Relaxed crystal structures

TiTaS (P4/nmm), relaxed in r2SCAN+rVV10:
{"group": "P4/nmm", "origin": 2, "cell": {"a": 3.298, "c": 9.197}, "sites": [["Ta", "2c", 0.25, 0.25, 0.0831], ["Ti", "2c", 0.25, 0.25, 0.7253], ["S", "2c", 0.25, 0.25, 0.3646]]}

TiTa3S8 (R3m), relaxed in r2SCAN+rVV10:
{"group": "R3m", "cell": {"a": 6.659, "c": 18.403}, "sites": [["Ti", "3a", 0, 0, 0], ["Ta", "9b", 0.4922, 0.5078, 0], ["S", "9b", 0.1645, 0.8355, 0.0843], ["S", "9b", 0.1646, 0.8354, 0.9154], ["S", "3a", 0, 0, 0.7481], ["S", "3a", 0, 0, 0.5848]]}

Cu2TaS4 (I-42m), relaxed in r2SCAN+rVV10:
{"group": "I-42m", "cell": {"a": 5.577, "c": 9.606}, "sites": [["Ta", "2a", 0, 0, 0], ["Cu", "4c", 0, 0.5, 0], ["S", "8i", 0.2477, 0.2477, 0.1245]]}

Cu5Ta2S8 (I-42m), relaxed in r2SCAN+rVV10:
{"group": "I-42m", "cell": {"a": 5.522, "c": 20.453}, "sites": [["Cu", "2a", 0, 0, 0], ["Ta", "4e", 0, 0, 0.1342], ["Cu", "8h", 0, 0.5, 0.1299], ["S", "8i", 0.239, 0.239, 0.0671], ["S", "8i", 0.254, 0.254, 0.8103]]}

Ti3TaS2 (P4mm), relaxed in r2SCAN+rVV10:
{"group": "P4mm", "cell": {"a": 3.316, "c": 8.882}, "sites": [["Ta", "1a", 0, 0, 0.083], ["Ti", "1b", 0.5, 0.5, 0.9225], ["Ti", "1b", 0.5, 0.5, 0.2835], ["Ti", "1a", 0, 0, 0.7212], ["S", "1a", 0, 0, 0.3731], ["S", "1b", 0.5, 0.5, 0.64]]}

TaS2 (P63/mmc), no spin, relaxed in r2SCAN+rVV10:
{"group": "P6_3/mmc", "cell": {"a": 3.323, "c": 12.157}, "sites": [["Ta", "2b", 0, 0, 0.25], ["S", "4f", "1/3", "2/3", 0.1223]]}

Ta2CS2 (R-3m), relaxed in r2SCAN+rVV10:
{"group": "R-3m", "cell": {"a": 3.215, "c": 26.539}, "sites": [["C", "3a", 0, 0, 0], ["Ta", "6c", 0, 0, 0.3799], ["S", "6c", 0, 0, 0.1084]]}

Ta2NS2 (R-3m), relaxed in r2SCAN+rVV10:
{"group": "R-3m", "cell": {"a": 3.147, "c": 27.049}, "sites": [["N", "3a", 0, 0, 0], ["Ta", "6c", 0, 0, 0.3822], ["S", "6c", 0, 0, 0.1088]]}

TaNbS4 (P-6m2), relaxed in rev-vdW-DF2:
{"group": "P-6m2", "cell": {"a": 3.322, "c": 11.951}, "sites": [["Ta", "1a", 0, 0, 0], ["Nb", "1b", 0, 0, 0.5], ["S", "2h", "1/3", "2/3", 0.1311], ["S", "2i", "2/3", "1/3", 0.3687]]}

Ta3N2S2 (P63/mmc), relaxed in r2SCAN+rVV10:
{"group": "P6_3/mmc", "cell": {"a": 3.072, "c": 23.739}, "sites": [["Ta", "2d", "2/3", "1/3", 0.25], ["N", "4f", "1/3", "2/3", 0.194], ["Ta", "4e", 0, 0, 0.1352], ["S", "4f", "1/3", "2/3", 0.0661]]}

Ta2NS2 (P-3m1), relaxed in r2SCAN+rVV10:
{"group": "P-3m1", "cell": {"a": 3.298, "c": 8.48}, "sites": [["N", "1a", 0, 0, 0], ["Ta", "2d", "1/3", "2/3", 0.1328], ["S", "2d", "1/3", "2/3", 0.6816]]}
